Relaxed structures: Pmn21 WTe2(001) on Fd-3m SrPd2(111)

7 cells of WTe2(001) on 6 of SrPd2(111), with [2-10] along [1-21]; the film is strained by +3.7% and +0.0% in the plane and −2.5% along its normal. The learned potential PET-MAD placed the film on the substrate, for up to three pairs of terminations. DFT then relaxed up to 6 Å on each side of the interface, with the rest of the substrate held and the rest of the film rigid, and the same atoms of each slab alone.

The interface (72 Pd, 36 Sr, 56 Te and 28 W atoms), relaxed in r2SCAN+rVV10:
192
Lattice="0 9.594 0 -16.6174 0 0 0 0 40.32" pbc="T T F"
Sr -16.615 3.2 7.205
Sr -11.076 3.2 7.205
Sr -5.537 3.2 7.205
Sr -13.845 7.997 7.205
Sr -8.306 7.997 7.205
Sr -2.767 7.997 7.205
Pd -15.244 0.793 8.819
Pd -12.453 0.796 8.817
Pd -9.705 0.793 8.819
Pd -6.914 0.796 8.817
Pd -4.166 0.793 8.819
Pd -1.375 0.796 8.817
Pd -13.849 3.214 8.817
Pd -8.31 3.214 8.817
Pd -2.771 3.214 8.817
Pd -15.222 5.593 8.817
Pd -12.474 5.59 8.819
Pd -9.683 5.593 8.817
Pd -6.935 5.59 8.819
Pd -4.144 5.593 8.817
Pd -1.396 5.59 8.819
Pd -11.079 8.011 8.817
Pd -5.54 8.011 8.817
Pd -0.001 8.011 8.817
Sr -11.08 3.199 10.545
Sr -5.541 3.199 10.545
Sr -0.002 3.199 10.545
Sr -13.849 7.996 10.545
Sr -8.31 7.996 10.545
Sr -2.771 7.996 10.545
Pd -13.846 1.6 11.063
Pd -8.307 1.6 11.063
Pd -2.768 1.6 11.063
Pd -11.077 6.397 11.063
Pd -5.537 6.397 11.063
Pd 0.002 6.397 11.063
Sr -11.082 -0.001 11.633
Sr -5.542 -0.001 11.633
Sr -0.003 -0.001 11.633
Sr -13.851 4.796 11.633
Sr -8.312 4.796 11.633
Sr -2.773 4.796 11.633
Pd -13.848 0 13.317
Pd -8.309 0 13.317
Pd -2.77 0 13.317
Pd -15.233 2.398 13.317
Pd -12.463 2.398 13.317
Pd -9.694 2.398 13.317
Pd -6.924 2.398 13.317
Pd -4.154 2.398 13.317
Pd -1.385 2.398 13.317
Pd -11.078 4.797 13.317
Pd -5.539 4.797 13.317
Pd 0 4.797 13.317
Pd -15.233 7.196 13.317
Pd -12.463 7.196 13.317
Pd -9.694 7.196 13.317
Pd -6.924 7.196 13.317
Pd -4.154 7.196 13.317
Pd -1.385 7.196 13.317
Sr -16.609 0.003 15.044
Sr -2.75 4.785 15.025
Sr -11.107 9.588 15.04
Sr -5.529 9.593 15.023
Sr -13.834 4.812 15.075
Sr -8.336 4.824 15.059
Pd -16.575 3.213 15.549
Pd -5.559 3.192 15.531
Pd -8.348 7.981 15.54
Pd -2.762 7.989 15.519
Pd -11.083 3.232 15.552
Pd -13.844 7.993 15.553
Sr -8.322 1.607 16.087
Sr -13.849 1.616 16.221
Sr -2.758 1.587 16.228
Sr -16.598 6.394 16.217
Sr -5.545 6.385 16.17
Sr -11.094 6.412 16.279
Pd -4.146 3.942 17.736
Pd -2.764 6.386 17.719
Pd -4.166 8.747 17.732
Pd -6.962 8.78 17.696
Pd -11.092 1.645 17.754
Pd -5.561 1.586 17.771
Pd 0.001 1.619 17.778
Pd -12.441 4.036 17.848
Pd -9.705 4.042 17.83
Pd -6.905 3.999 17.786
Pd -1.356 3.971 17.769
Pd -8.288 6.41 17.844
Pd -15.221 8.798 17.767
Pd -12.476 8.826 17.819
Pd -9.71 8.836 17.807
Pd -1.419 8.793 17.779
Pd -15.216 4.008 17.866
Pd -13.826 6.44 17.858
Sr -8.367 1.655 19.403
Sr -13.796 1.704 19.735
Sr -5.508 6.166 19.67
Sr -0.014 6.402 19.722
Sr -2.97 1.421 19.81
Sr -10.766 6.679 19.831
Pd -2.742 4.77 19.867
Pd -5.62 9.468 19.863
Pd -0.01 9.591 19.904
Pd -11.174 0.182 20.025
Pd -8.273 4.684 20.089
Pd -13.778 4.912 20.082
Te -10.282 3.942 21.918
Te -0.814 2.655 22.076
Te -5.628 8.274 22.142
Te -15.279 9.434 22.095
Te -12.994 6.693 22.184
Te -3.283 5.316 22.29
Te -8.064 1.117 22.404
Te -11.576 0.596 22.628
Te -13.889 3.417 22.606
Te -6.862 4.684 22.598
Te -2.088 8.877 22.716
Te -4.434 1.968 22.837
Te -9.221 7.397 22.798
Te -16.453 6.099 22.938
W -11.874 4.898 23.952
W -0.161 0.892 24.078
W -9.8 2.356 24.066
W -2.388 3.486 24.107
W -5.04 6.464 24.069
W -14.592 7.848 24.115
W -13.976 1.016 24.189
W -16.143 3.629 24.243
W -9.097 4.958 24.213
W -11.683 7.912 24.224
W -7.198 8.905 24.192
W -6.849 2.388 24.338
W -2.229 6.623 24.337
W -4.406 9.177 24.35
Te -4.862 4.043 25.529
Te -14.255 5.39 25.509
Te -9.661 9.514 25.529
Te -12.073 2.643 25.571
Te -2.502 1.241 25.678
Te -7.301 6.632 25.705
Te -0.241 8.164 25.7
Te -1.222 4.753 26.137
Te -10.788 6.107 26.08
Te -15.515 1.963 26.234
Te -13.221 8.889 26.191
Te -6.076 0.612 26.265
Te -8.505 3.304 26.264
Te -3.822 7.429 26.33
Te -1.116 0.101 29.128
Te -10.612 1.471 29.128
Te -3.49 2.842 29.128
Te -12.986 4.212 29.128
Te -5.864 5.583 29.128
Te -15.36 6.954 29.128
Te -8.238 8.324 29.128
Te -14.209 0.758 29.765
Te -7.088 2.128 29.765
Te -16.583 3.499 29.765
Te -9.461 4.87 29.765
Te -2.34 6.24 29.765
Te -11.835 7.611 29.765
Te -4.714 8.981 29.765
W -8.999 0.474 31.073
W -1.877 1.844 31.073
W -11.373 3.215 31.073
W -4.251 4.586 31.073
W -13.746 5.956 31.073
W -6.625 7.327 31.073
W -16.12 8.697 31.073
W -11.851 0.404 31.286
W -4.73 1.774 31.286
W -14.225 3.145 31.286
W -7.104 4.516 31.286
W -16.599 5.886 31.286
W -9.478 7.257 31.286
W -2.356 8.627 31.286
Te -6.638 0.121 32.617
Te -16.134 1.492 32.617
Te -9.012 2.863 32.617
Te -1.89 4.233 32.617
Te -11.386 5.604 32.617
Te -4.264 6.974 32.617
Te -13.76 8.345 32.617
Te -3.107 0.78 33.234
Te -12.602 2.151 33.234
Te -5.481 3.521 33.234
Te -14.976 4.892 33.234
Te -7.854 6.262 33.234
Te -0.733 7.633 33.234
Te -10.228 9.004 33.234

The strained slab of Pmn21 WTe2(001) alone (56 Te and 28 W atoms), relaxed in r2SCAN+rVV10:
84
Lattice="0 9.594 0 -16.6174 0 0 0 0 25.6" pbc="T T F"
Te -8.478 0.97 7.291
Te -1.354 2.344 7.289
Te -10.85 3.714 7.288
Te -3.731 5.084 7.29
Te -13.226 6.455 7.292
Te -6.103 7.825 7.287
Te -15.599 9.196 7.287
Te -12.009 0.314 7.893
Te -4.886 1.685 7.894
Te -14.38 3.057 7.892
Te -7.259 4.426 7.893
Te -0.14 5.799 7.895
Te -9.634 7.165 7.895
Te -2.511 8.539 7.892
W -0.612 0.586 9.226
W -10.113 1.959 9.227
W -2.987 3.327 9.227
W -12.482 4.695 9.227
W -5.364 6.071 9.228
W -14.862 7.444 9.228
W -7.733 8.806 9.227
W -14.367 0.677 9.448
W -7.246 2.048 9.449
W -0.119 3.417 9.449
W -9.617 4.787 9.449
W -2.502 6.164 9.45
W -11.993 7.531 9.45
W -4.868 8.898 9.448
Te -2.969 0.949 10.747
Te -12.467 2.319 10.749
Te -5.344 3.691 10.747
Te -14.838 5.061 10.747
Te -7.718 6.43 10.75
Te -0.598 7.804 10.75
Te -10.091 9.172 10.747
Te -6.502 0.293 11.386
Te -15.999 1.663 11.388
Te -8.879 3.032 11.389
Te -1.755 4.406 11.386
Te -11.251 5.774 11.387
Te -4.131 7.146 11.39
Te -13.626 8.517 11.388
Te -11.139 1.068 14.252
Te -4.018 2.439 14.252
Te -13.513 3.809 14.252
Te -6.392 5.18 14.252
Te -15.887 6.55 14.252
Te -8.766 7.921 14.252
Te -1.644 9.291 14.252
Te -14.737 0.354 14.889
Te -7.615 1.725 14.889
Te -0.493 3.096 14.889
Te -9.989 4.466 14.889
Te -2.867 5.837 14.889
Te -12.363 7.207 14.889
Te -5.241 8.578 14.889
W -9.526 0.07 16.196
W -2.405 1.441 16.196
W -11.9 2.812 16.196
W -4.778 4.182 16.196
W -14.274 5.553 16.196
W -7.152 6.923 16.196
W -0.031 8.294 16.196
W -12.379 0.001 16.409
W -5.257 1.371 16.409
W -14.753 2.742 16.409
W -7.631 4.112 16.409
W -0.509 5.483 16.409
W -10.005 6.853 16.409
W -2.883 8.224 16.409
Te -0.044 1.089 17.74
Te -9.539 2.459 17.74
Te -2.418 3.83 17.74
Te -11.913 5.2 17.74
Te -4.792 6.571 17.74
Te -14.287 7.942 17.74
Te -7.165 9.312 17.74
Te -3.634 0.377 18.357
Te -13.13 1.747 18.357
Te -6.008 3.118 18.357
Te -15.504 4.488 18.357
Te -8.382 5.859 18.357
Te -1.26 7.23 18.357
Te -10.756 8.6 18.357

The interface (72 Pd, 36 Sr, 56 Te and 28 W atoms), relaxed in r2SCAN+rVV10:
192
Lattice="0 9.594 0 -16.6174 0 0 0 0 40.32" pbc="T T F"
Pd -11.077 0.004 7.038
Pd -5.538 0.004 7.038
Pd 0.001 0.004 7.038
Pd -13.846 4.801 7.038
Pd -8.307 4.801 7.038
Pd -2.768 4.801 7.038
Sr -11.08 3.192 7.276
Sr -5.541 3.192 7.276
Sr -0.002 3.192 7.276
Sr -13.85 7.989 7.276
Sr -8.311 7.989 7.276
Sr -2.772 7.989 7.276
Pd -15.224 0.801 9.182
Pd -12.469 0.802 9.182
Pd -9.685 0.801 9.182
Pd -6.93 0.802 9.182
Pd -4.146 0.801 9.182
Pd -1.391 0.802 9.182
Pd -13.848 3.19 9.18
Pd -8.309 3.19 9.18
Pd -2.77 3.19 9.18
Pd -15.239 5.599 9.182
Pd -12.455 5.598 9.182
Pd -9.7 5.599 9.182
Pd -6.915 5.598 9.182
Pd -4.161 5.599 9.182
Pd -1.376 5.598 9.182
Pd -11.078 7.987 9.18
Pd -5.539 7.987 9.18
Pd 0 7.987 9.18
Sr -11.08 3.196 10.784
Sr -5.541 3.196 10.784
Sr -0.002 3.196 10.784
Sr -13.849 7.994 10.784
Sr -8.31 7.994 10.784
Sr -2.771 7.994 10.784
Pd -13.848 1.599 11.401
Pd -8.308 1.599 11.401
Pd -2.769 1.599 11.401
Pd -11.078 6.396 11.401
Pd -5.539 6.396 11.401
Pd 0 6.396 11.401
Sr -13.851 4.794 11.934
Sr -8.312 4.794 11.934
Sr -2.772 4.794 11.934
Sr -11.081 9.591 11.934
Sr -5.542 9.591 11.934
Sr -0.003 9.591 11.934
Pd -13.848 0 13.63
Pd -8.309 0 13.63
Pd -2.77 0 13.63
Pd -15.233 2.398 13.63
Pd -12.463 2.398 13.63
Pd -9.694 2.398 13.63
Pd -6.924 2.398 13.63
Pd -4.154 2.398 13.63
Pd -1.385 2.398 13.63
Pd -11.078 4.797 13.63
Pd -5.539 4.797 13.63
Pd 0 4.797 13.63
Pd -15.233 7.196 13.63
Pd -12.463 7.196 13.63
Pd -9.694 7.196 13.63
Pd -6.924 7.196 13.63
Pd -4.154 7.196 13.63
Pd -1.385 7.196 13.63
Sr -11.109 0.034 15.294
Sr -5.533 0.004 15.327
Sr -0.008 0.013 15.329
Sr -13.893 4.775 15.294
Sr -8.289 4.782 15.33
Sr -2.77 4.789 15.332
Pd -11.047 3.202 15.832
Pd -8.29 7.981 15.843
Pd -5.54 3.191 15.872
Pd -0.014 3.196 15.871
Pd -13.862 8.008 15.852
Pd -2.783 7.992 15.862
Sr -11.085 6.415 16.356
Sr -8.278 1.597 16.531
Sr -2.778 1.598 16.507
Sr -5.54 6.382 16.474
Sr -0.016 6.402 16.477
Sr -13.899 1.588 16.649
Pd -12.452 4.109 17.946
Pd -11.06 1.576 18.026
Pd -9.76 8.706 18.002
Pd -5.556 1.58 18.12
Pd -0.06 1.606 18.113
Pd -15.24 4.025 18.111
Pd -9.683 3.982 18.092
Pd -6.927 3.991 18.121
Pd -4.151 3.998 18.106
Pd -1.397 4.025 18.112
Pd -13.902 6.412 18.063
Pd -8.3 6.365 18.07
Pd -2.779 6.395 18.099
Pd -15.288 8.804 18.076
Pd -12.486 8.805 18.092
Pd -6.933 8.773 18.098
Pd -4.183 8.796 18.103
Pd -1.422 8.814 18.097
Sr -11.196 6.347 19.725
Sr -5.429 6.402 19.946
Sr -2.808 1.657 20.027
Sr -0.017 6.576 19.961
Sr -8.78 0.964 20.054
Sr -12.907 2.478 20.239
Te -0.102 3.901 22.11
Te -12.024 8.14 22.231
Te -4.966 9.461 22.197
Te -7.157 2.666 22.251
Te -14.589 1.022 22.448
Te -9.653 5.293 22.372
Te -2.643 6.671 22.358
Te -3.64 3.31 22.843
Te -13.193 4.686 22.795
Te -1.391 0.581 22.901
Te -10.825 1.894 22.913
Te -8.442 8.784 22.86
Te -15.628 7.357 22.991
Te -6.201 6.046 23.074
W -6.534 0.839 24.201
W -16.183 2.299 24.231
W -8.824 3.473 24.207
W -1.64 4.82 24.156
W -11.384 6.388 24.219
W -4.35 7.832 24.255
W -13.576 8.864 24.265
W -3.742 0.956 24.416
W -13.318 2.366 24.4
W -5.902 3.574 24.42
W -15.489 4.927 24.364
W -1.462 7.882 24.434
W -10.759 9.077 24.423
W -8.61 6.545 24.472
Te -11.284 3.955 25.672
Te -4.032 5.361 25.667
Te -16.018 9.47 25.703
Te -8.896 1.185 25.761
Te -1.829 2.599 25.81
Te -13.681 6.612 25.83
Te -6.621 8.11 25.83
Te -12.453 0.576 26.302
Te -7.65 4.677 26.274
Te -0.551 6.05 26.263
Te -5.341 1.891 26.413
Te -14.884 3.263 26.405
Te -3.028 8.806 26.403
Te -10.203 7.383 26.463
Te -0.695 1.159 29.294
Te -10.191 2.529 29.294
Te -3.069 3.9 29.294
Te -12.565 5.27 29.294
Te -5.443 6.641 29.294
Te -14.939 8.011 29.294
Te -7.817 9.382 29.294
Te -4.292 0.445 29.931
Te -13.788 1.816 29.931
Te -6.666 3.186 29.931
Te -16.162 4.557 29.931
Te -9.04 5.927 29.931
Te -1.919 7.298 29.931
Te -11.414 8.669 29.931
W -15.699 0.161 31.239
W -8.578 1.532 31.239
W -1.456 2.902 31.239
W -10.951 4.273 31.239
W -3.83 5.643 31.239
W -13.325 7.014 31.239
W -6.204 8.384 31.239
W -1.935 0.091 31.452
W -11.43 1.462 31.452
W -4.309 2.832 31.452
W -13.804 4.203 31.452
W -6.683 5.574 31.452
W -16.178 6.944 31.452
W -9.056 8.315 31.452
Te -6.217 1.179 32.783
Te -15.712 2.55 32.783
Te -8.591 3.92 32.783
Te -1.469 5.291 32.783
Te -10.965 6.662 32.783
Te -3.843 8.032 32.783
Te -13.338 9.403 32.783
Te -9.807 0.467 33.4
Te -2.685 1.838 33.4
Te -12.181 3.208 33.4
Te -5.059 4.579 33.4
Te -14.555 5.95 33.4
Te -7.433 7.32 33.4
Te -0.311 8.691 33.4
